Relaxed point defects in Ta2GaN (P63/mmc)

Each is one defect in a periodic cell, named by the atoms that it adds and removes. Nearby atoms may have rearranged, and its site needn't be the most stable one. Unless it was free, the lattice is the bulk crystal's, which may come from another functional.

Sn in place of one Ta atom (Ga24N24SnTa47), relaxed in r2SCAN:
96
Lattice="-8.8635 -5.1173 0 8.8635 -5.1173 0 0 0 14.4087" pbc="T T T"
N -4.443 -7.657 0.015
N 4.443 -7.657 0.015
N -5.907 -5.119 0.006
N -2.977 -5.117 0.015
N 0 -5.115 0.006
N 2.977 -5.117 0.015
N 5.907 -5.119 0.006
N -1.466 -2.578 0.015
N 1.466 -2.578 0.015
Ta -1.47 -9.378 1.382
Ta 1.47 -9.378 1.382
Ta -2.953 -6.824 1.394
Ta 0 -6.832 1.382
Ta 2.953 -6.824 1.394
Ta -4.437 -4.26 1.39
Ta -1.479 -4.272 1.39
Ta 1.479 -4.272 1.39
Ta 4.437 -4.26 1.39
Ta -2.948 -1.704 1.39
Ta 0 -1.704 1.394
Ta 2.948 -1.704 1.39
Ga -2.943 -8.533 3.593
Ga 0 -8.529 3.598
Ga 2.943 -8.533 3.593
Ga -7.389 -5.959 3.593
Ga -4.457 -5.956 3.583
Ga -1.468 -5.978 3.593
Ga 1.468 -5.978 3.593
Ga 4.457 -5.956 3.583
Ga 7.389 -5.959 3.593
Ga -2.955 -3.412 3.594
Ga 0 -3.441 3.583
Ga 2.955 -3.412 3.594
Ta -1.461 -9.372 5.818
Ta 1.461 -9.372 5.818
Ta -3 -6.797 5.76
Ta 0 -6.842 5.818
Ta 3 -6.797 5.76
Ta -4.444 -4.253 5.8
Ta -1.481 -4.281 5.8
Ta 1.481 -4.281 5.8
Ta 4.444 -4.253 5.8
Ta 0 -1.758 5.76
Ta -2.938 -1.701 5.8
Ta 2.938 -1.701 5.8
N -1.559 -7.629 7.08
N 1.559 -7.629 7.08
N 0 -0.094 7.08
N -5.901 -5.122 7.187
N -2.956 -5.117 7.19
N 0 -5.108 7.187
N 2.956 -5.117 7.19
N 5.901 -5.122 7.187
N -4.431 -2.557 7.19
N -1.476 -2.56 7.19
N 1.476 -2.56 7.19
N 4.431 -2.557 7.19
Ta -2.888 -8.506 8.556
Ta 2.888 -8.506 8.556
Ta -4.423 -5.975 8.589
Ta -1.464 -6.039 8.556
Ta 1.464 -6.039 8.556
Ta 4.423 -5.975 8.589
Ta -7.439 -5.925 8.556
Ta 7.439 -5.925 8.556
Ta -2.955 -3.412 8.557
Ta 0 -3.402 8.589
Ta 2.955 -3.412 8.557
Sn 0 -8.529 9.392
Ga -2.872 -6.871 10.804
Ga 2.872 -6.871 10.804
Ga -4.339 -4.271 10.79
Ga 4.339 -4.271 10.79
Ga -1.518 -4.181 10.79
Ga 1.518 -4.181 10.79
Ga -3.006 -1.783 10.79
Ga 3.006 -1.783 10.79
Ga 0 -1.611 10.804
Ga 0 -6.393 10.923
Ga -7.014 -4.48 10.923
Ga 7.014 -4.48 10.923
Ta 0 -8.529 12.912
Ta -4.434 -5.969 13.003
Ta 4.434 -5.969 13.003
Ta -2.955 -3.412 13.041
Ta 0 -3.414 13.003
Ta 2.955 -3.412 13.041
Ta -2.975 -8.515 13.056
Ta 2.975 -8.515 13.056
Ta -1.5 -5.959 13.056
Ta 1.5 -5.959 13.056
Ta -1.475 -0.878 13.056
Ta 1.475 -0.878 13.056
N 0 -10.214 14.392
N -1.46 -7.686 14.392
N 1.46 -7.686 14.392

Sn in place of one Ga atom (Ga23N24SnTa48), relaxed in r2SCAN:
96
Lattice="-8.8635 -5.1173 0 8.8635 -5.1173 0 0 0 14.4087" pbc="T T T"
Ta -2.95 -6.826 1.387
Ta 0 -6.803 1.357
Ta 2.95 -6.826 1.387
Ta -7.369 -4.274 1.357
Ta -4.426 -4.269 1.381
Ta -1.477 -4.257 1.381
Ta 1.477 -4.257 1.381
Ta 4.426 -4.269 1.381
Ta 7.369 -4.274 1.357
Ta -2.961 -1.709 1.381
Ta 0 -1.701 1.387
Ta 2.961 -1.709 1.381
Sn 0 -8.529 3.602
Ga -4.43 -5.971 3.602
Ga 4.43 -5.971 3.602
Ga -1.503 -5.912 3.602
Ga 1.503 -5.912 3.602
Ga -5.846 -3.418 3.602
Ga -2.955 -3.412 3.602
Ga 0 -3.41 3.602
Ga 2.955 -3.412 3.602
Ga 5.846 -3.418 3.602
Ga -1.514 -0.904 3.602
Ga 1.514 -0.904 3.602
Ta -2.95 -6.826 5.817
Ta 0 -6.803 5.848
Ta 2.95 -6.826 5.817
Ta -7.369 -4.274 5.848
Ta -4.426 -4.269 5.823
Ta -1.477 -4.257 5.823
Ta 1.477 -4.257 5.823
Ta 4.426 -4.269 5.823
Ta 7.369 -4.274 5.848
Ta -2.961 -1.709 5.823
Ta 0 -1.701 5.817
Ta 2.961 -1.709 5.823
N -1.479 -7.675 7.222
N 1.479 -7.675 7.222
N -5.901 -5.122 7.218
N -2.95 -5.12 7.21
N 0 -5.108 7.218
N 2.95 -5.12 7.21
N 5.901 -5.122 7.218
N -4.436 -2.561 7.21
N -1.477 -2.554 7.21
N 1.477 -2.554 7.21
N 4.436 -2.561 7.21
N 0 -0.003 7.222
Ta 0 -8.529 8.604
Ta -4.428 -5.973 8.6
Ta -1.477 -5.969 8.604
Ta 1.477 -5.969 8.604
Ta 4.428 -5.973 8.6
Ta -5.907 -3.412 8.604
Ta -2.955 -3.412 8.596
Ta 0 -3.407 8.6
Ta 2.955 -3.412 8.596
Ta 5.907 -3.412 8.604
Ta -1.479 -0.854 8.604
Ta 1.479 -0.854 8.604
Ga -2.952 -6.824 10.807
Ga 0 -6.822 10.807
Ga 2.952 -6.824 10.807
Ga -7.385 -4.265 10.807
Ga -4.427 -4.267 10.807
Ga -1.478 -4.259 10.807
Ga 1.478 -4.259 10.807
Ga 4.427 -4.267 10.807
Ga 7.385 -4.265 10.807
Ga -2.959 -1.709 10.807
Ga 0 -1.703 10.807
Ga 2.959 -1.709 10.807
Ta 0 -8.529 13.009
Ta -4.428 -5.973 13.013
Ta -1.477 -5.969 13.009
Ta 1.477 -5.969 13.009
Ta 4.428 -5.973 13.013
Ta -5.907 -3.412 13.009
Ta -2.955 -3.412 13.017
Ta 0 -3.407 13.013
Ta 2.955 -3.412 13.017
Ta 5.907 -3.412 13.009
Ta -1.479 -0.854 13.009
Ta 1.479 -0.854 13.009
N -1.479 -7.675 14.391
N 1.479 -7.675 14.391
N -5.901 -5.122 14.395
N -2.95 -5.12 14.403
N 0 -5.108 14.395
N 2.95 -5.12 14.403
N 5.901 -5.122 14.395
N -4.436 -2.561 14.403
N -1.477 -2.554 14.403
N 1.477 -2.554 14.403
N 4.436 -2.561 14.403
N 0 -0.003 14.391

Sn in place of one N atom (Ga24N23SnTa48), relaxed in r2SCAN:
96
Lattice="-8.8635 -5.1173 0 8.8635 -5.1173 0 0 0 14.4087" pbc="T T T"
N 1.488 -7.656 0.009
N -5.886 -5.118 0.008
N -2.958 -5.119 0.001
N -0.002 -5.122 0.003
N 2.951 -5.119 0.001
N 5.867 -5.117 0.007
Sn -8.721 -5.037 0
N -1.498 -2.595 0.007
N 4.427 -2.558 0.003
Ta 0.001 -6.859 1.378
Ta -5.94 -6.804 1.377
Ta -2.992 -6.805 1.39
Ta 3.003 -6.788 1.391
Ta -1.482 -4.321 1.395
Ta 1.474 -4.306 1.39
Ta -4.377 -4.24 1.391
Ta 4.38 -4.24 1.395
Ta -2.948 -1.702 1.395
Ta 7.201 -4.194 1.538
Ta -0.032 -1.902 1.54
Ta -7.161 -4.134 1.713
Ga -0.051 -8.499 3.647
Ga -1.485 -6.001 3.613
Ga 1.485 -6.022 3.613
Ga -4.473 -5.938 3.613
Ga 4.455 -5.931 3.619
Ga -2.909 -3.411 3.619
Ga 2.924 -3.403 3.613
Ga -1.49 -0.86 3.636
Ga 1.478 -0.912 3.648
Ga -3.053 -8.463 3.65
Ga 0.008 -3.531 3.651
Ga -5.721 -3.303 3.682
Ta -5.909 -6.82 5.832
Ta -2.957 -6.818 5.827
Ta 0.002 -6.825 5.831
Ta 2.961 -6.809 5.838
Ta -7.378 -4.26 5.779
Ta -4.416 -4.266 5.838
Ta -1.475 -4.272 5.825
Ta 1.48 -4.269 5.827
Ta 4.427 -4.259 5.825
Ta 7.383 -4.265 5.82
Ta -2.948 -1.702 5.828
Ta -0.002 -1.708 5.819
N -4.428 -7.674 7.205
N -1.474 -7.676 7.208
N 1.475 -7.684 7.203
N -8.847 -5.108 7.205
N -5.917 -5.115 7.203
N -2.947 -5.114 7.205
N 0.003 -5.115 7.205
N 2.962 -5.113 7.205
N 5.905 -5.116 7.205
N -4.427 -2.556 7.206
N -1.478 -2.563 7.205
N 1.479 -2.556 7.208
Ta -2.949 -8.53 8.581
Ta -0.001 -8.522 8.614
Ta -4.419 -5.967 8.575
Ta -1.48 -5.959 8.579
Ta 1.486 -5.961 8.575
Ta 4.429 -5.974 8.588
Ta -5.909 -3.411 8.578
Ta -2.959 -3.412 8.588
Ta 0.002 -3.406 8.581
Ta 2.963 -3.42 8.579
Ta -1.477 -0.853 8.584
Ta 1.483 -0.857 8.615
Ga -5.748 -6.904 10.739
Ga 0.011 -6.645 10.74
Ga -2.904 -6.834 10.793
Ga 2.918 -6.839 10.799
Ga -4.464 -4.288 10.799
Ga 4.451 -4.294 10.794
Ga 7.347 -4.295 10.77
Ga -7.354 -4.245 10.759
Ga -1.493 -4.233 10.794
Ga 1.493 -4.215 10.794
Ga -3.035 -1.753 10.77
Ga -0.047 -1.725 10.77
Ta -0.032 -8.29 12.76
Ta 1.669 -1 12.758
Ta -1.63 -0.941 12.921
Ta -2.936 -8.535 13.02
Ta -4.39 -5.994 13.023
Ta 4.392 -5.993 13.018
Ta -1.485 -5.905 13.016
Ta 1.477 -5.922 13.023
Ta 3.007 -3.451 13.016
Ta -5.946 -3.433 13.04
Ta -2.994 -3.434 13.018
Ta 0.004 -3.392 13.02
N -1.495 -7.648 14.396
N -4.44 -2.563 14.406
N 1.493 -2.587 14.396
